Relaxed structures: I-42d AgGaS2(110) on I-42d MgGeP2(110)

1 cell of AgGaS2(110) on 1 of MgGeP2(110), with [1-11] along [1-11]; the film is strained by +2.7% and +0.2% in the plane and −1.5% along its normal. The learned potential PET-MAD placed the film on the substrate, for up to three pairs of terminations. DFT then relaxed up to 6 Å on each side of the interface, with the rest of the substrate held and the rest of the film rigid, and the same atoms of each slab alone.

The interface (11 Ag, 11 Ga, 9 Ge, 9 Mg, 18 P and 22 S atoms), relaxed in r2SCAN+rVV10:
80
Lattice="6.6733 0 0 -1.7261 6.4462 0 0 0 53.76" pbc="T T F"
P 4.838 3.839 7.313
P 2.571 0.843 7.685
Mg -1.486 6.226 7.989
Ge 2.943 3.086 8.116
Mg 5.795 3.228 9.622
P 1.49 4.101 9.568
Ge 1.638 6.43 9.701
P 5.569 0.72 9.885
P 2.239 0.699 11.629
Mg 2.468 3.22 11.772
Ge -1.702 6.443 11.783
P 4.855 4.115 11.854
P 5.698 0.903 13.674
Mg 3.337 0 13.797
Ge -0.863 3.223 13.797
P 1.349 3.932 13.919
P 4.686 3.932 15.706
Mg 0 0 15.828
Ge 2.474 3.223 15.828
P 2.361 0.903 15.951
P 1.498 4.126 17.737
Ge 3.337 0 17.86
Mg -0.863 3.223 17.86
P 5.549 0.709 17.982
P 2.207 0.712 19.765
Ge 6.668 0 19.898
Mg 2.467 3.229 19.901
P 4.832 4.125 20.01
P 5.691 0.903 21.814
Ge 5.793 3.225 21.93
Mg 1.605 6.443 21.908
P 1.337 3.933 22.067
Ge 2.531 3.16 23.901
P 4.712 3.938 23.855
Mg 0.002 0.017 23.976
P 2.374 0.867 24.069
Ag -0.821 3.119 25.831
S 1.615 4.044 25.824
Ga 1.669 6.364 25.912
S 5.624 0.562 26.158
S 2.334 0.533 27.852
Ag 2.643 3.065 27.924
Ga -1.56 6.285 27.985
S 5.013 4 28.104
S 5.85 0.774 29.816
Ga -0.716 3.059 29.961
Ag 1.779 6.239 29.979
S 1.471 3.725 30.102
S 4.801 3.737 31.814
Ga 2.617 3.056 31.962
Ag -1.563 6.262 31.957
S 2.523 0.77 32.107
S 1.656 3.992 33.812
Ag -0.706 3.038 33.958
Ga 1.757 6.278 33.958
S 5.668 0.513 34.103
S 2.328 0.514 35.809
Ag 2.637 3.039 35.952
Ga -1.583 6.279 35.957
S 4.997 3.993 36.102
S 5.855 0.769 37.807
Ga -0.717 3.055 37.953
Ag 1.767 6.261 37.953
S 1.468 3.736 38.098
S 4.801 3.737 39.804
Ag -1.563 6.262 39.947
Ga 2.617 3.056 39.952
S 2.523 0.77 40.097
S 1.664 3.991 41.825
Ag -0.686 3.003 41.938
Ga 1.757 6.286 41.947
S 5.675 0.483 42.093
S 2.298 0.576 43.756
Ga -1.566 6.204 43.954
S 4.905 3.918 44.086
Ag 2.365 3.152 44.171
Ga -0.268 2.887 45.416
Ag 2.021 5.913 45.487
S 5.953 0.715 45.811
S 1.428 3.728 46.448

The strained slab of I-42d AgGaS2(110) alone (11 Ag, 11 Ga and 22 S atoms), relaxed in r2SCAN+rVV10:
44
Lattice="6.6733 0 0 -1.7261 6.4462 0 0 0 34.56" pbc="T T F"
S 1.649 4.032 6.791
S 5.723 0.449 7.421
Ag -0.307 2.897 7.743
Ga 2.007 5.9 7.815
Ag 2.454 3.27 9.045
S 2.35 0.63 9.149
Ga -1.534 6.283 9.284
S 4.928 4.006 9.482
S 5.868 0.767 11.139
Ga -0.737 3.047 11.297
Ag 1.782 6.255 11.296
S 1.458 3.721 11.406
S 4.787 3.738 13.139
Ga 2.603 3.057 13.286
Ag -1.577 6.263 13.281
S 2.509 0.771 13.432
S 1.641 3.993 15.136
Ag -0.721 3.039 15.282
Ga 1.742 6.279 15.282
S 5.653 0.514 15.427
S 2.314 0.515 17.134
Ag 2.623 3.04 17.276
Ga -1.597 6.28 17.281
S 4.983 3.994 17.427
S 5.841 0.77 19.131
Ga -0.731 3.056 19.277
Ag 1.753 6.262 19.277
S 1.454 3.737 19.422
S 4.787 3.738 21.129
Ga 2.603 3.057 21.276
Ag -1.577 6.263 21.271
S 2.509 0.771 21.422
S 1.649 3.992 23.149
Ag -0.701 3.004 23.263
Ga 1.742 6.287 23.272
S 5.661 0.484 23.417
S 2.283 0.577 25.08
Ga -1.581 6.205 25.278
S 4.891 3.919 25.41
Ag 2.351 3.153 25.496
Ga -0.282 2.888 26.74
Ag 2.007 5.914 26.811
S 5.939 0.716 27.135
S 1.414 3.729 27.773
